Relaxed structures from a DFT study of a proton bound to O at the 180° domain wall on (11-20) in R3c LiTaO3

They can include metastable forms and reference structures, such as a clean host or a free molecule. Learned potentials proposed many of the starting structures, and made any amorphous part.

The defect with the wall at one place (HLi44O132Ta44, charge +1), relaxed in r2SCAN+rVV10:
221
Lattice="9.1771 2.954 0 -9.1771 5.908 0 4.5895 1.4774 28.1555" pbc="T T T"
O -1.552 2.272 0.308
O 3.025 4.883 0.339
O -6.141 5.226 0.308
O -1.564 7.839 0.338
O 3.119 2.052 0.646
O -1.47 5.007 0.645
Ta 1.839 0.615 1.276
Ta -2.751 3.571 1.274
Li 0.221 3.59 1.294
Ta 4.127 3.586 1.267
Li 7.076 3.591 1.299
Li -4.365 6.543 1.297
Ta -0.464 6.542 1.267
Li 2.488 6.544 1.299
O 5.417 5.002 1.93
O 0.828 7.955 1.93
O 5.403 2.296 2.213
O 0.814 5.249 2.211
O 0.827 1.94 2.267
O -3.761 4.893 2.269
O -1.461 3.41 2.837
O -6.049 6.362 2.837
O 3.135 3.779 2.935
O -1.456 6.732 2.932
O 7.708 3.526 3.19
O 3.122 6.477 3.19
Ta -0.488 2.077 3.82
Li 2.504 2.103 3.824
Ta 6.387 2.073 3.837
Ta -5.077 5.028 3.825
Ta 1.798 5.026 3.832
Li 4.778 5.023 3.828
Li -2.087 5.058 3.826
Li 0.185 7.976 3.828
O 0.839 3.511 4.491
O -3.749 6.465 4.491
O 0.834 0.801 4.743
O 5.429 3.409 4.847
O -3.754 3.755 4.751
O 0.843 6.363 4.842
O 3.13 4.905 5.412
O -1.454 7.853 5.407
O -1.447 2.294 5.482
O -6.033 5.253 5.484
O 3.122 2.051 5.744
O -1.46 4.996 5.747
Ta 1.798 0.602 6.375
Ta -2.781 3.545 6.38
Li 0.196 3.562 6.382
Ta 4.08 3.574 6.383
Li 7.067 3.57 6.373
Li -4.401 6.514 6.368
Ta -0.499 6.52 6.38
Li 2.472 6.528 6.384
O 5.436 4.989 7.048
O 0.85 7.945 7.042
O 5.412 2.275 7.298
O 0.834 5.232 7.308
O 0.839 1.93 7.39
O -3.74 4.881 7.397
O -1.458 3.41 7.968
O -6.046 6.377 7.959
O -1.452 6.736 8.037
O 3.146 3.778 8.055
O 7.717 3.52 8.303
O 3.13 6.473 8.32
Ta -0.48 2.084 8.931
Ta 6.368 2.095 8.92
Ta 1.793 5.049 8.941
Li 4.79 5.039 8.935
Ta -5.069 5.058 8.913
Li -2.078 5.063 8.932
Li 0.187 8.001 8.914
Li 2.485 2.098 8.96
O 0.846 3.511 9.605
O -3.735 6.47 9.598
O 5.406 3.415 9.936
O 10.017 3.748 9.878
O 0.775 6.356 9.909
O 5.379 6.704 9.914
O -1.476 7.869 10.518
O 3.068 4.885 10.597
O 7.744 5.235 10.606
O 3.166 8.203 10.599
O 3.122 2.023 10.869
O -1.471 5.008 10.858
Li 0.15 3.458 11.496
Ta 4.11 3.501 11.525
Li 7.066 3.573 11.513
Li -4.368 6.502 11.509
Li 3.536 6.546 11.522
Ta 6.448 6.509 11.506
Ta -0.507 6.57 11.458
Ta 1.811 9.402 11.508
H 1.671 5.094 11.687
O 5.402 5.016 12.139
O 0.793 7.941 12.18
O 0.919 5.142 12.325
O 5.435 2.285 12.425
O 0.848 1.896 12.521
O -3.804 4.832 12.5
O -1.447 3.416 13.086
O -6.058 6.343 13.095
O -1.458 6.693 13.131
O 3.129 3.769 13.16
O 7.705 3.528 13.423
O 3.138 6.464 13.434
Li 2.525 2.091 14.041
Li 4.915 5.056 14.049
Ta 6.463 2.102 14.088
Ta 8.759 5.043 14.075
Li -2.043 5.052 14.069
Li 0.232 8.002 14.065
Ta 4.147 8.018 14.116
Ta 1.937 5.063 14.204
O 0.846 3.534 14.704
O -3.742 6.464 14.707
O 5.324 3.374 15.024
O 0.719 6.33 14.989
O 9.925 3.745 15.053
O 5.338 6.692 15.061
O 3.065 4.87 15.709
O 7.657 5.194 15.688
O -1.523 7.799 15.655
O 3.053 8.137 15.711
O 2.961 2.123 16.003
O -1.628 5.067 16.012
Ta 6.56 6.476 16.642
Li 1.271 3.503 16.688
Ta 4.288 3.492 16.682
Li 8.191 3.534 16.666
Li -3.284 6.448 16.672
Ta -0.337 6.486 16.659
Li 3.649 6.504 16.707
Ta 1.959 9.45 16.656
O 5.275 5.045 17.289
O 0.68 8.014 17.282
O 5.274 2.185 17.622
O 9.849 4.808 17.578
O 0.682 5.169 17.611
O 5.261 7.755 17.578
O 2.97 3.709 18.194
O -1.621 6.668 18.193
O 7.547 6.298 18.297
O 2.962 9.26 18.295
O 7.547 3.593 18.549
O 2.96 6.554 18.555
Li 3.578 2.066 19.228
Li -1.002 5.021 19.212
Ta 1.993 5.047 19.207
Li 5.892 5.039 19.213
Ta 8.868 5.039 19.224
Ta -2.587 8 19.231
Li 1.307 7.988 19.212
Ta 4.29 7.995 19.219
O 0.669 3.598 19.848
O -3.913 6.552 19.858
O 5.244 3.344 20.101
O 0.655 6.3 20.105
O 9.83 3.702 20.208
O 5.242 6.657 20.209
O 2.962 4.83 20.834
O 7.539 5.178 20.773
O -1.62 7.79 20.845
O 2.953 8.135 20.771
O 2.948 2.123 21.109
O -1.638 5.077 21.106
Li 1.32 3.543 21.766
Ta 4.288 3.554 21.771
Li 8.207 3.558 21.772
Li -3.272 6.497 21.777
Ta -0.293 6.5 21.774
Li 3.61 6.509 21.763
Ta 6.58 6.515 21.765
Ta 1.992 9.466 21.765
O 5.251 5.071 22.41
O 0.665 8.022 22.413
O 5.248 2.22 22.741
O 9.832 4.825 22.678
O 0.662 5.168 22.742
O 5.245 7.779 22.679
O 2.951 3.711 23.307
O -1.639 6.664 23.307
O 7.54 6.317 23.412
O 2.951 9.27 23.412
O 7.542 3.607 23.662
O 2.954 6.56 23.661
Li 3.596 2.093 24.323
Li -0.995 5.047 24.325
Ta 1.991 5.049 24.317
Li 5.877 5.024 24.325
Ta 8.867 5.05 24.321
Ta -2.599 8.003 24.313
Li 1.289 7.978 24.326
Ta 4.278 8.003 24.322
O 0.668 3.599 24.965
O -3.922 6.553 24.963
O 5.245 3.345 25.22
O 0.657 6.298 25.219
O 9.834 3.714 25.321
O 5.246 6.668 25.322
O 2.973 4.825 25.942
O 7.548 5.182 25.889
O -1.617 7.778 25.94
O 2.959 8.135 25.889
O 12.137 5.075 26.225
O 7.548 8.029 26.225
Li -3.293 6.483 26.849
Li 1.296 3.53 26.851
Ta 4.251 3.536 26.881
Li 8.155 3.534 26.853
Ta -0.339 6.493 26.88
Li 3.57 6.488 26.854
Ta 6.538 6.502 26.872
Ta 1.949 9.457 26.871
O 5.257 5.068 27.51
O 0.668 8.023 27.51
O 5.35 2.238 27.816
O 9.93 4.851 27.849
O 0.76 5.193 27.815
O 5.341 7.805 27.848

The defect with the wall at one place (HLi44O132Ta44, charge +1), relaxed in r2SCAN+rVV10:
221
Lattice="9.1771 2.954 0 -9.1771 5.908 0 4.5895 1.4774 28.1555" pbc="T T T"
O -1.553 2.272 0.309
O 3.025 4.883 0.338
O -6.141 5.226 0.309
O -1.564 7.837 0.338
O 3.119 2.053 0.646
O -1.469 5.007 0.646
Ta 1.839 0.617 1.278
Ta -2.752 3.572 1.275
Li 0.219 3.589 1.298
Ta 4.125 3.587 1.27
Li 7.078 3.592 1.302
Li -4.367 6.542 1.298
Ta -0.463 6.542 1.268
Li 2.492 6.545 1.302
O 5.417 5.001 1.929
O 0.828 7.955 1.931
O 5.404 2.296 2.214
O 0.815 5.25 2.213
O 0.83 1.94 2.268
O -3.759 4.894 2.268
O -1.459 3.407 2.835
O -6.047 6.361 2.837
O 3.136 3.778 2.936
O -1.455 6.731 2.934
O 7.71 3.522 3.191
O 3.123 6.475 3.192
Ta -0.488 2.075 3.825
Li 2.502 2.1 3.827
Ta 6.389 2.07 3.835
Ta -5.076 5.027 3.827
Ta 1.798 5.026 3.835
Li 4.782 5.025 3.825
Li -2.086 5.053 3.826
Li 0.193 7.978 3.829
O 0.84 3.511 4.492
O -3.748 6.465 4.492
O 0.837 0.8 4.746
O -3.75 3.754 4.745
O 5.429 3.408 4.848
O 0.843 6.362 4.846
O 3.129 4.902 5.418
O -1.456 7.854 5.413
O -1.444 2.294 5.48
O -6.033 5.249 5.481
O 3.127 2.049 5.747
O -1.458 4.999 5.744
Ta 1.799 0.602 6.383
Ta -2.785 3.554 6.381
Li 0.182 3.552 6.382
Ta 4.089 3.571 6.377
Li 7.072 3.577 6.379
Li -4.408 6.507 6.379
Ta -0.501 6.523 6.381
Li 2.479 6.533 6.388
O 5.441 4.987 7.045
O 0.855 7.939 7.045
O 5.416 2.273 7.307
O 0.831 5.227 7.313
O 0.848 1.93 7.391
O -3.74 4.885 7.386
O -1.448 3.409 7.955
O -6.034 6.363 7.953
O -1.441 6.73 8.049
O 3.157 3.771 8.063
O 7.719 3.514 8.304
O 3.141 6.458 8.331
Ta -0.49 2.083 8.937
Ta 6.373 2.087 8.925
Ta -5.068 5.045 8.932
Li -2.082 5.044 8.944
Ta 1.799 5.022 8.926
Li 4.81 5.039 8.926
Li 0.209 7.99 8.924
Li 2.498 2.082 8.951
O 0.844 3.507 9.613
O -3.728 6.465 9.602
O 5.417 3.412 9.947
O 10.023 3.749 9.867
O 0.833 6.348 9.947
O 5.434 6.703 9.865
O -1.461 7.86 10.532
O 3.051 4.872 10.622
O 7.739 5.239 10.595
O 3.168 8.216 10.589
O 3.146 2.031 10.87
O -1.443 4.996 10.867
Li 0.052 3.445 11.502
Ta 4.12 3.535 11.531
Li 7.072 3.584 11.519
Ta 10.986 3.556 11.504
Li -4.397 6.499 11.51
Ta 6.39 6.516 11.504
Ta -0.506 6.555 11.464
Li 2.641 6.64 11.527
H 1.644 4.874 11.692
O 5.449 4.981 12.159
O 0.882 7.903 12.152
O 0.945 5.11 12.349
O 5.451 2.269 12.436
O 0.854 1.919 12.506
O -3.742 4.877 12.501
O -1.428 3.391 13.059
O -6.027 6.337 13.069
O 3.163 3.744 13.187
O -1.399 6.682 13.16
O 7.737 3.498 13.415
O 3.141 6.449 13.427
Li 2.504 2.037 14.067
Li -2.072 5.004 14.074
Li 4.903 5.029 14.072
Ta 8.699 5.011 14.072
Ta -2.75 7.957 14.081
Li 0.245 7.98 14.065
Ta 4.111 7.97 14.078
Ta 1.917 4.999 14.236
O 0.848 3.515 14.731
O -3.729 6.452 14.719
O 10.032 3.763 14.98
O 0.827 6.336 15.04
O 5.442 6.708 14.982
O 5.441 3.378 15.074
O -1.446 7.836 15.645
O 3.151 4.905 15.694
O 7.717 5.243 15.697
O 3.136 8.201 15.707
O 3.129 2.048 15.976
O -1.458 4.991 15.987
Li 0.179 3.569 16.63
Li 7.178 3.583 16.614
Ta 11.02 3.587 16.647
Li -4.382 6.491 16.611
Ta 6.43 6.53 16.649
Ta 4.201 3.502 16.684
Ta -0.453 6.512 16.652
Li 2.547 6.58 16.674
O 5.437 4.982 17.271
O 0.852 7.939 17.253
O 5.338 2.233 17.605
O 9.911 4.863 17.582
O 0.757 5.218 17.595
O 5.325 7.814 17.585
O 7.651 6.322 18.218
O 3.062 9.28 18.22
O 3.069 3.713 18.252
O -1.527 6.673 18.256
O 7.55 3.585 18.561
O 2.966 6.546 18.576
Li 3.582 2.047 19.247
Li -1 5.006 19.234
Ta 1.959 5.011 19.199
Li 5.859 5.007 19.233
Ta 8.832 5.019 19.214
Ta -2.614 7.971 19.24
Li 1.272 7.954 19.227
Ta 4.248 7.978 19.215
O 0.675 3.587 19.846
O -3.908 6.545 19.854
O 5.259 3.336 20.124
O 0.67 6.289 20.129
O 9.843 3.696 20.188
O 5.258 6.655 20.189
O 2.959 4.826 20.844
O 7.542 5.194 20.754
O 2.958 8.151 20.757
O -1.62 7.792 20.857
O 2.952 2.123 21.111
O -1.636 5.081 21.109
Li 1.311 3.558 21.766
Ta 4.275 3.569 21.776
Li 8.187 3.56 21.773
Li -3.285 6.509 21.781
Ta -0.298 6.509 21.782
Li 3.583 6.505 21.76
Ta 6.568 6.531 21.765
Ta 1.979 9.482 21.766
O 5.253 5.078 22.411
O 0.668 8.027 22.416
O 9.827 4.829 22.67
O 5.241 7.783 22.672
O 5.24 2.226 22.752
O 0.655 5.171 22.754
O 2.947 3.709 23.318
O -1.643 6.662 23.315
O 7.54 6.315 23.403
O 2.951 9.268 23.405
O 7.542 3.607 23.661
O 2.953 6.559 23.66
Li 3.6 2.093 24.321
Li -0.994 5.047 24.324
Li 5.876 5.026 24.325
Ta 1.987 5.051 24.32
Ta 8.862 5.052 24.324
Ta -2.606 8.006 24.311
Li 1.288 7.981 24.327
Ta 4.272 8.004 24.325
O 0.664 3.599 24.967
O -3.927 6.553 24.964
O 5.247 3.349 25.225
O 0.657 6.302 25.223
O 9.836 3.717 25.317
O 5.246 6.67 25.319
O 2.97 4.827 25.946
O 7.547 5.184 25.885
O -1.621 7.779 25.942
O 2.958 8.137 25.886
O 12.137 5.075 26.225
O 7.548 8.028 26.225
Li -3.293 6.488 26.849
Li 1.296 3.534 26.853
Ta 4.249 3.538 26.883
Li 8.149 3.533 26.853
Ta -0.343 6.496 26.88
Li 3.564 6.489 26.855
Ta 6.536 6.505 26.873
Ta 1.947 9.46 26.873
O 5.257 5.071 27.511
O 0.666 8.026 27.509
O 5.349 2.239 27.818
O 9.93 4.852 27.848
O 0.759 5.196 27.816
O 5.34 7.806 27.847
